Relaxed crystal structures

CsBaCuF5 (C2/c), relaxed in r2SCAN:
{"group": "C2/c", "cell": {"a": 13.643, "b": 8.896, "c": 6.326, "beta": 114.18}, "sites": [["Cu", "4a", 0, 0, 0], ["Ba", "4e", 0, 0.3693, 0.25], ["Cs", "4c", 0.25, 0.25, 0], ["F", "4e", 0, 0.8713, 0.25], ["F", "8f", 0.1009, 0.1176, 0.2223], ["F", "8f", 0.1249, 0.5173, 0.1264]]}

K3CuF5 (P-1), relaxed in r2SCAN:
{"group": "P-1", "cell": {"a": 5.992, "b": 6.934, "c": 8.066, "alpha": 106.12, "beta": 92.13, "gamma": 112}, "sites": [["K", "2i", 0.2033, 0.4156, 0.359], ["K", "2i", 0.2307, 0.4287, 0.8533], ["K", "2i", 0.4858, 0.9939, 0.2673], ["Cu", "1a", 0, 0, 0], ["Cu", "1b", 0, 0, 0.5], ["F", "2i", 0.0393, 0.0021, 0.7345], ["F", "2i", 0.105, 0.7579, 0.43], ["F", "2i", 0.107, 0.7633, 0.9621], ["F", "2i", 0.3392, 0.2208, 0.0696], ["F", "2i", 0.3932, 0.2583, 0.5631]]}
